Relaxed structures: P63/mmc MoTe2(0001) on P4/nmm LaOBr(001)

5 cells of MoTe2(0001) on 3 of LaOBr(001), with [1-100] along [110]; the film is strained by −0.9% and −4.6% in the plane and +2.4% along its normal. The learned potential PET-MAD placed the film on the substrate, for up to three pairs of terminations. DFT then relaxed up to 6 Å on each side of the interface, with the rest of the substrate held and the rest of the film rigid, and the same atoms of each slab alone.

The interface (18 Br, 18 La, 20 Mo, 18 O and 40 Te atoms), relaxed in r2SCAN+rVV10:
114
Lattice="4.1433 4.1433 0 -8.2866 4.1433 0 0 0 64" pbc="T T F"
Br -6.216 4.146 7.398
Br -2.073 4.146 7.398
Br 2.07 4.146 7.398
La -4.14 2.072 8.986
La 0.003 2.072 8.986
La -4.14 6.215 8.986
O -2.067 2.072 10.181
O -8.28 4.145 10.183
O -4.136 4.145 10.183
O 0.007 4.145 10.183
O -6.21 6.216 10.181
O -2.067 6.216 10.181
La -6.214 4.146 11.384
La -2.071 4.146 11.384
La 2.073 4.146 11.384
Br -4.143 2.072 12.875
Br 0 2.072 12.875
Br -4.143 6.215 12.875
Br -6.215 4.143 14.9
Br -2.072 4.143 14.9
Br 2.072 4.143 14.9
La -4.143 2.072 16.394
La 0 2.072 16.394
La -4.143 6.215 16.394
O 0 0 17.588
O -2.072 2.072 17.588
O 2.072 2.072 17.588
O -4.143 4.143 17.588
O 0 4.143 17.588
O -2.072 6.215 17.588
La -6.215 4.143 18.783
La -2.072 4.143 18.783
La 2.072 4.143 18.783
Br -4.143 2.072 20.276
Br 0 2.072 20.276
Br -4.143 6.215 20.276
Br -6.215 4.143 22.302
Br -2.072 4.143 22.302
Br 2.072 4.143 22.302
La -4.143 2.071 23.79
La 0.001 2.071 23.789
La -4.143 6.215 23.79
O 0 -0.001 24.989
O -2.07 2.072 24.987
O 2.072 2.071 24.983
O -4.143 4.142 24.985
O 0.001 4.143 24.985
O -2.072 6.214 24.989
La -6.214 4.144 26.174
La -2.071 4.142 26.174
La 2.071 4.142 26.175
Br -4.138 2.073 27.745
Br 0.013 2.087 27.745
Br -4.16 6.198 27.745
Te -1.339 1.278 31.304
Te 1.987 2.113 31.304
Te -3.815 3.779 31.307
Te -0.507 4.594 31.301
Te -2.977 7.094 31.313
Mo -3.256 1.852 33.129
Mo 0.063 2.676 33.128
Mo 3.378 3.507 33.133
Mo -5.732 4.343 33.14
Mo -2.42 5.167 33.136
Te -1.333 1.285 34.958
Te 1.982 2.117 34.964
Te -3.813 3.77 34.965
Te -0.5 4.597 34.96
Te -2.987 7.088 34.964
Te -3.241 1.857 38.493
Te 0.073 2.685 38.493
Te 3.388 3.514 38.493
Te -5.727 4.343 38.493
Te -2.413 5.171 38.493
Mo -1.319 1.292 40.324
Mo 1.996 2.121 40.324
Mo -3.805 3.778 40.324
Mo -0.49 4.607 40.324
Mo -2.976 7.093 40.324
Te -3.242 1.857 42.158
Te 0.072 2.685 42.158
Te 3.387 3.514 42.158
Te -5.728 4.343 42.158
Te -2.414 5.171 42.158
Te -1.334 1.315 45.771
Te 1.98 2.144 45.771
Te -3.82 3.801 45.771
Te -0.506 4.63 45.771
Te -2.992 7.116 45.771
Mo -3.257 1.881 47.602
Mo 0.058 2.709 47.602
Mo 3.373 3.538 47.602
Mo -5.743 4.367 47.602
Mo -2.428 5.195 47.602
Te -1.332 1.315 49.433
Te 1.982 2.144 49.433
Te -3.818 3.801 49.433
Te -0.504 4.63 49.433
Te -2.99 7.116 49.433
Te -3.237 1.894 52.961
Te 0.077 2.723 52.961
Te 3.392 3.551 52.961
Te -5.723 4.38 52.961
Te -2.409 5.208 52.961
Mo -1.315 1.33 54.792
Mo 1.999 2.159 54.792
Mo -3.801 3.816 54.792
Mo -0.487 4.645 54.792
Mo -2.973 7.131 54.792
Te -3.237 1.893 56.618
Te 0.078 2.722 56.618
Te 3.392 3.55 56.618
Te -5.723 4.379 56.618
Te -2.408 5.208 56.618

The strained slab of P63/mmc MoTe2(0001) alone (20 Mo and 40 Te atoms), relaxed in r2SCAN+rVV10:
60
Lattice="4.1433 4.1433 0 -8.2866 4.1433 0 0 0 38.4" pbc="T T F"
Te -1.327 1.268 6.543
Te 1.989 2.096 6.543
Te -3.812 3.753 6.543
Te -0.498 4.582 6.543
Te -2.984 7.068 6.544
Mo -3.253 1.832 8.369
Mo 0.062 2.66 8.368
Mo 3.377 3.49 8.369
Mo -5.738 4.318 8.369
Mo -2.424 5.147 8.369
Te -1.329 1.267 10.2
Te 1.985 2.096 10.2
Te -3.815 3.752 10.2
Te -0.5 4.581 10.199
Te -2.986 7.067 10.199
Te -3.235 1.852 13.732
Te 0.08 2.681 13.732
Te 3.394 3.51 13.732
Te -5.721 4.338 13.732
Te -2.406 5.167 13.732
Mo -1.312 1.288 15.563
Mo 2.002 2.116 15.563
Mo -3.798 3.773 15.563
Mo -0.484 4.602 15.563
Mo -2.97 7.088 15.563
Te -3.236 1.852 17.397
Te 0.079 2.681 17.397
Te 3.393 3.509 17.397
Te -5.722 4.338 17.397
Te -2.407 5.167 17.397
Te -1.328 1.311 21.01
Te 1.987 2.139 21.01
Te -3.814 3.797 21.01
Te -0.499 4.625 21.01
Te -2.985 7.111 21.01
Mo -3.25 1.876 22.84
Mo 0.064 2.705 22.84
Mo 3.379 3.534 22.84
Mo -5.736 4.362 22.84
Mo -2.422 5.191 22.84
Te -1.326 1.311 24.672
Te 1.989 2.139 24.672
Te -3.812 3.797 24.672
Te -0.497 4.625 24.672
Te -2.983 7.111 24.672
Te -3.231 1.889 28.2
Te 0.084 2.718 28.2
Te 3.398 3.547 28.2
Te -5.717 4.375 28.2
Te -2.402 5.204 28.2
Mo -1.309 1.326 30.031
Mo 2.006 2.154 30.031
Mo -3.795 3.812 30.031
Mo -0.48 4.64 30.031
Mo -2.966 7.126 30.031
Te -3.231 1.889 31.857
Te 0.084 2.717 31.857
Te 3.399 3.546 31.857
Te -5.717 4.375 31.857
Te -2.402 5.203 31.857
